Relaxed structures: P63/mmc Na3P(0001) on P63/mmc AgCoO2(0001)

2 cells of Na3P(0001) on 6 of AgCoO2(0001), with [11-20] along [1-100]; the film is strained by +0.9% and +0.9% in the plane and −0.1% along its normal. The learned potential PET-MAD placed the film on the substrate, for up to three pairs of terminations. DFT then relaxed up to 6 Å on each side of the interface, with the rest of the substrate held and the rest of the film rigid, and the same atoms of each slab alone.

The interface (24 Ag, 24 Co, 36 Na, 48 O and 12 P atoms), relaxed in r2SCAN+rVV10:
144
Lattice="0 4.9414 0 -8.5588 0 0 0 0 64" pbc="T T F"
Ag -7.124 0.669 7.545
Ag -4.271 0.669 7.545
Ag -1.418 0.669 7.545
O -5.706 1.622 9.228
O -2.853 1.622 9.228
O 0 1.622 9.228
O -7.132 4.153 9.27
O -4.279 4.153 9.27
O -1.426 4.153 9.27
Co -5.707 0.002 10.225
Co -2.854 0.002 10.225
Co -0.002 0.002 10.225
Co -7.134 2.477 10.17
Co -4.281 2.477 10.17
Co -1.428 2.477 10.17
O -7.134 0.843 11.148
O -4.281 0.843 11.148
O -1.428 0.843 11.148
O -5.707 3.282 11.132
O -2.854 3.282 11.132
O -0.001 3.282 11.132
Ag -7.132 0.824 13.241
Ag -4.279 0.824 13.241
Ag -1.427 0.824 13.241
Ag -5.706 3.294 13.241
Ag -2.853 3.294 13.241
Ag 0 3.294 13.241
O -7.132 0.824 15.343
O -4.279 0.824 15.343
O -1.427 0.824 15.343
O -5.706 3.294 15.343
O -2.853 3.294 15.343
O 0 3.294 15.343
Co -5.706 0 16.301
Co -2.853 0 16.301
Co 0 0 16.301
Co -7.132 2.471 16.301
Co -4.279 2.471 16.301
Co -1.427 2.471 16.301
O -5.706 1.647 17.26
O -2.853 1.647 17.26
O 0 1.647 17.26
O -7.132 4.118 17.26
O -4.279 4.118 17.26
O -1.427 4.118 17.26
Ag -5.706 1.647 19.362
Ag -2.853 1.647 19.362
Ag 0 1.647 19.362
Ag -7.132 4.118 19.362
Ag -4.279 4.118 19.362
Ag -1.427 4.118 19.362
O -5.706 1.647 21.464
O -2.853 1.647 21.464
O 0 1.647 21.464
O -7.132 4.118 21.464
O -4.279 4.118 21.464
O -1.427 4.118 21.464
Co -5.706 0 22.422
Co -2.853 0 22.422
Co 0 0 22.422
Co -7.132 2.471 22.422
Co -4.279 2.471 22.422
Co -1.427 2.471 22.422
O -7.132 0.824 23.381
O -4.279 0.824 23.381
O -1.427 0.824 23.381
O -5.706 3.294 23.381
O -2.853 3.294 23.381
O 0 3.294 23.381
Ag -7.132 0.824 25.483
Ag -4.279 0.824 25.483
Ag -1.427 0.824 25.483
Ag -5.706 3.294 25.483
Ag -2.853 3.294 25.483
Ag 0 3.294 25.483
O -7.132 0.841 27.583
O -4.261 0.827 27.582
O -1.427 0.823 27.596
O -8.547 3.292 27.593
O -5.706 3.288 27.587
O -2.846 3.309 27.591
Co -8.555 0.004 28.54
Co -5.699 0.004 28.518
Co -4.275 2.472 28.531
Co -1.408 2.481 28.545
Co -2.847 4.937 28.549
Co -7.133 2.471 28.55
O -8.542 1.644 29.518
O -5.675 1.619 29.517
O -4.296 4.125 29.514
O -1.425 4.108 29.526
O -7.12 4.166 29.537
O -2.853 1.683 29.555
Na -1.334 0.766 31.041
Na -5.833 3.141 31.1
Ag -7.086 0.661 31.332
Ag -2.848 3.017 31.386
Ag -4.232 0.516 31.497
Na -0.159 3.817 32.922
P -3.022 4.281 33.419
P -7.235 1.56 33.526
Na -4.403 1.82 33.917
Na -1.376 1.495 34.603
Na -6.024 4.157 34.562
Na -2.971 4.074 36.232
Na -7.25 1.601 36.281
Na -4.407 1.59 37.654
P -1.554 1.59 37.654
P -5.834 4.061 37.654
Na -0.128 4.061 37.654
Na -7.26 1.59 39.124
Na -2.981 4.061 39.124
Na -1.554 1.59 40.548
Na -5.834 4.061 40.548
P -7.26 1.59 42.017
Na -4.407 1.59 42.017
P -2.981 4.061 42.017
Na -0.128 4.061 42.017
Na -1.554 1.59 43.487
Na -5.834 4.061 43.487
Na -7.26 1.59 44.911
Na -2.981 4.061 44.911
Na -4.407 1.59 46.381
P -1.554 1.59 46.381
P -5.834 4.061 46.381
Na -0.128 4.061 46.381
Na -7.26 1.59 47.851
Na -2.981 4.061 47.851
Na -1.554 1.59 49.275
Na -5.834 4.061 49.275
P -7.26 1.59 50.745
Na -4.407 1.59 50.745
P -2.981 4.061 50.745
Na -0.128 4.061 50.745
Na -1.568 1.59 52.221
Na -5.847 4.06 52.221
Na -7.268 1.586 53.602
Na -2.989 4.057 53.602
Na -4.408 1.59 55.051
P -1.557 1.591 55.119
P -5.836 4.061 55.119
Na -0.129 4.061 55.051
Na -7.261 1.593 56.531
Na -2.982 4.064 56.531

The strained slab of P63/mmc Na3P(0001) alone (36 Na and 12 P atoms), relaxed in r2SCAN+rVV10:
48
Lattice="0 4.9414 0 -8.5588 0 0 0 0 38.4" pbc="T T F"
Na -1.752 1.605 6.877
Na -5.672 4.067 6.909
Na -0.102 4.078 8.137
P -2.96 4.073 8.239
P -7.23 1.606 8.31
Na -4.397 1.601 8.519
Na -1.402 1.61 9.79
Na -5.957 4.075 9.808
Na -2.967 4.079 11.138
Na -7.224 1.606 11.212
Na -4.386 1.61 12.67
P -1.533 1.61 12.67
P -5.812 4.081 12.67
Na -0.107 4.081 12.67
Na -7.239 1.61 14.139
Na -2.96 4.081 14.139
Na -1.533 1.61 15.563
Na -5.812 4.081 15.563
P -7.239 1.61 17.033
Na -4.386 1.61 17.033
P -2.96 4.081 17.033
Na -0.107 4.081 17.033
Na -1.533 1.61 18.503
Na -5.812 4.081 18.503
Na -7.239 1.61 19.927
Na -2.96 4.081 19.927
Na -4.386 1.61 21.397
P -1.533 1.61 21.397
P -5.812 4.081 21.397
Na -0.107 4.081 21.397
Na -7.239 1.61 22.867
Na -2.96 4.081 22.867
Na -1.533 1.61 24.291
Na -5.812 4.081 24.291
P -7.239 1.61 25.761
Na -4.386 1.61 25.761
P -2.96 4.081 25.761
Na -0.107 4.081 25.761
Na -1.547 1.609 27.237
Na -5.826 4.08 27.237
Na -7.247 1.606 28.618
Na -2.967 4.077 28.618
Na -4.386 1.61 30.067
P -1.536 1.61 30.135
P -5.815 4.081 30.135
Na -0.107 4.081 30.067
Na -7.239 1.613 31.547
Na -2.96 4.084 31.547
